Relaxed crystal structures

Ba16SbO15 (Fmmm), relaxed in r2SCAN0:
{"group": "Fmmm", "cell": {"a": 11.365, "b": 15.904, "c": 15.919}, "sites": [["Ba", "8d", 0.25, 0, 0.25], ["Ba", "8e", 0.25, 0.25, 0], ["Ba", "8f", 0.25, 0.25, 0.25], ["Ba", "8g", 0.2788, 0, 0], ["Ba", "16m", 0, 0.1258, 0.3759], ["Ba", "16m", 0, 0.1367, 0.1409], ["Sb", "4a", 0, 0, 0], ["O", "4b", 0, 0, 0.5], ["O", "8c", 0, 0.25, 0.25], ["O", "8h", 0, 0.2615, 0], ["O", "8i", 0, 0, 0.249], ["O", "32p", 0.2415, 0.1281, 0.3709]]}

Ba16O15Cl (Im-3m), relaxed in r2SCAN0:
{"group": "Im-3m", "cell": {"a": 11.138}, "sites": [["Ba", "8c", 0.25, 0.25, 0.25], ["Ba", "12d", 0.25, 0, 0.5], ["Ba", "12e", 0.2697, 0, 0], ["O", "6b", 0, 0.5, 0.5], ["O", "24h", 0, 0.2509, 0.2509], ["Cl", "2a", 0, 0, 0]]}

Ba16O15Se (Im-3m), relaxed in r2SCAN0:
{"group": "Im-3m", "cell": {"a": 11.207}, "sites": [["Ba", "8c", 0.25, 0.25, 0.25], ["Ba", "12d", 0.25, 0, 0.5], ["Ba", "12e", 0.2705, 0, 0], ["O", "6b", 0, 0.5, 0.5], ["O", "24h", 0, 0.2546, 0.2546], ["Se", "2a", 0, 0, 0]]}

Ba16O15Te (Im-3m), relaxed in r2SCAN0:
{"group": "Im-3m", "cell": {"a": 11.286}, "sites": [["Ba", "8c", 0.25, 0.25, 0.25], ["Ba", "12d", 0.25, 0, 0.5], ["Ba", "12e", 0.2775, 0, 0], ["O", "6b", 0, 0.5, 0.5], ["O", "24h", 0, 0.2567, 0.2567], ["Te", "2a", 0, 0, 0]]}

Ba16AsO15 (Im-3m), relaxed in r2SCAN0:
{"group": "Im-3m", "cell": {"a": 11.216}, "sites": [["Ba", "8c", 0.25, 0.25, 0.25], ["Ba", "12d", 0.25, 0, 0.5], ["Ba", "12e", 0.2716, 0, 0], ["As", "2a", 0, 0, 0], ["O", "6b", 0, 0.5, 0.5], ["O", "24h", 0, 0.255, 0.255]]}

Ba16PO15 (Im-3m), relaxed in r2SCAN0:
{"group": "Im-3m", "cell": {"a": 11.193}, "sites": [["Ba", "8c", 0.25, 0.25, 0.25], ["Ba", "12d", 0.25, 0, 0.5], ["Ba", "12e", 0.2694, 0, 0], ["P", "2a", 0, 0, 0], ["O", "6b", 0, 0.5, 0.5], ["O", "24h", 0, 0.2544, 0.2544]]}

Ba16O15S (Im-3m), relaxed in r2SCAN0:
{"group": "Im-3m", "cell": {"a": 11.169}, "sites": [["Ba", "8c", 0.25, 0.25, 0.25], ["Ba", "12d", 0.25, 0, 0.5], ["Ba", "12e", 0.2667, 0, 0], ["O", "6b", 0, 0.5, 0.5], ["O", "24h", 0, 0.2535, 0.2535], ["S", "2a", 0, 0, 0]]}

Ba16O15S (Im-3m), relaxed in PBEsol:
{"group": "Im-3m", "cell": {"a": 11.101}, "sites": [["Ba", "8c", 0.25, 0.25, 0.25], ["Ba", "12d", 0.25, 0, 0.5], ["Ba", "12e", 0.2661, 0, 0], ["O", "6b", 0, 0.5, 0.5], ["O", "24h", 0, 0.2533, 0.2533], ["S", "2a", 0, 0, 0]]}

Ba16O15F (Im-3m), relaxed in r2SCAN0:
{"group": "Im-3m", "cell": {"a": 11.036}, "sites": [["Ba", "8c", 0.25, 0.25, 0.25], ["Ba", "12d", 0.25, 0, 0.5], ["Ba", "12e", 0.258, 0, 0], ["O", "6b", 0, 0.5, 0.5], ["O", "24h", 0, 0.2485, 0.2485], ["F", "2a", 0, 0, 0]]}

Ba27O26Se (Fm-3m), no spin, relaxed in r2SCAN0:
{"group": "Fm-3m", "cell": {"a": 16.701}, "sites": [["Se", "4a", 0, 0, 0], ["O", "48h", 0, 0.1691, 0.1691], ["O", "24e", 0.3362, 0, 0], ["O", "32f", 0.3336, 0.3336, 0.3336], ["Ba", "24e", 0.1813, 0, 0], ["Ba", "32f", 0.1662, 0.1662, 0.1662], ["Ba", "4b", 0.5, 0.5, 0.5], ["Ba", "48i", 0.5, 0.1672, 0.1672]]}
